Relaxed surfaces of CuIn3Sb2Te2 (P-4m2)

Miller indices refer to the conventional cell with roughly a = 4.6 Å, c = 12.8 Å. A slab's termination, or an adsorbate's site, needn't be the most stable one. Unless it was free, the lattice is the bulk crystal's, which may come from another functional.

A (100) slab (3 Cu, 9 In, 6 Sb and 6 Te atoms), relaxed in r2SCAN+rVV10 with the first 8 atoms held:
24
Lattice="4.5194 0 0 0 12.6599 0 0 0 25.6385" pbc="T T F"
Cu 0 0 11.689
Sb 2.26 4.662 11.689
In 0 6.33 11.689
Te 2.26 11.374 11.689
Te 0 1.285 13.949
In 2.26 3.004 13.949
Sb 0 7.998 13.949
In 2.26 9.656 13.949
Sb 2.26 4.462 6.807
Te 2.26 11.281 7.118
In 0 5.86 7.666
Cu 0 12.165 7.828
In 2.26 3.097 9.291
Sb 0 8.02 9.45
In 2.26 9.699 9.351
Te 0 1.385 9.529
Cu 0 0.056 16.23
Sb 2.26 4.76 16.191
Te 2.26 11.395 16.2
In 0 6.478 16.347
In 2.26 2.626 17.939
In 2.26 9.208 17.929
Te 0 1.141 18.611
Sb 0 7.847 18.842

A (100) slab (5 Cu, 15 In, 10 Sb and 10 Te atoms), relaxed in r2SCAN+rVV10 with the first 16 atoms held:
40
Lattice="4.5194 0 0 0 12.6599 0 0 0 34.6773" pbc="T T F"
Te 0 1.285 13.949
In 2.26 3.004 13.949
Sb 0 7.998 13.949
In 2.26 9.656 13.949
Cu 0 0 16.209
Sb 2.26 4.662 16.209
In 0 6.33 16.209
Te 2.26 11.374 16.209
Te 0 1.285 18.468
In 2.26 3.004 18.468
Sb 0 7.998 18.468
In 2.26 9.656 18.468
Cu 0 0 20.728
Sb 2.26 4.662 20.728
In 0 6.33 20.728
Te 2.26 11.374 20.728
Sb 2.26 4.436 6.781
Te 2.26 11.3 7.155
In 0 5.837 7.649
Cu 0 12.183 7.853
In 2.26 3.084 9.267
Sb 0 7.991 9.435
In 2.26 9.67 9.372
Te 0 1.375 9.571
Sb 2.26 4.637 11.658
In 0 6.311 11.694
Te 2.26 11.345 11.704
Cu 0 12.628 11.729
In 2.26 9.559 22.879
Te 0 1.315 23.006
In 2.26 3.046 22.986
Sb 0 7.894 23.076
Te 2.26 11.333 25.114
Cu 0 12.651 25.241
Sb 2.26 4.663 25.322
In 0 6.38 25.5
In 2.26 2.381 26.909
In 2.26 9.204 26.911
Te 0 0.951 27.677
Sb 0 7.895 27.902

A (100) slab (5 Cu, 15 In, 10 Sb and 10 Te atoms), relaxed in r2SCAN+rVV10 with the first 16 atoms held:
40
Lattice="4.5194 0 0 0 12.6599 0 0 0 34.6773" pbc="T T F"
Te 0 1.285 13.949
In 2.26 3.004 13.949
Sb 0 7.998 13.949
In 2.26 9.656 13.949
Cu 0 0 16.209
Sb 2.26 4.662 16.209
In 0 6.33 16.209
Te 2.26 11.374 16.209
Te 0 1.285 18.468
In 2.26 3.004 18.468
Sb 0 7.998 18.468
In 2.26 9.656 18.468
Cu 0 0 20.728
Sb 2.26 4.662 20.728
In 0 6.33 20.728
Te 2.26 11.374 20.728
Sb 2.26 4.438 6.778
Te 2.26 11.31 7.16
In 0 5.839 7.648
Cu 0 12.186 7.85
In 2.26 3.085 9.264
Sb 0 7.993 9.436
In 2.26 9.672 9.373
Te 0 1.374 9.569
Sb 2.26 4.635 11.655
In 0 6.309 11.696
Te 2.26 11.346 11.704
Cu 0 12.631 11.729
In 2.26 9.552 22.876
Te 0 1.32 23.008
In 2.26 3.056 22.996
Sb 0 7.888 23.079
Te 2.26 11.323 25.105
Cu 0 12.655 25.249
Sb 2.26 4.672 25.33
In 0 6.398 25.514
In 2.26 2.331 26.838
In 2.26 9.187 26.897
Te 0 0.935 27.692
Sb 0 7.904 27.916
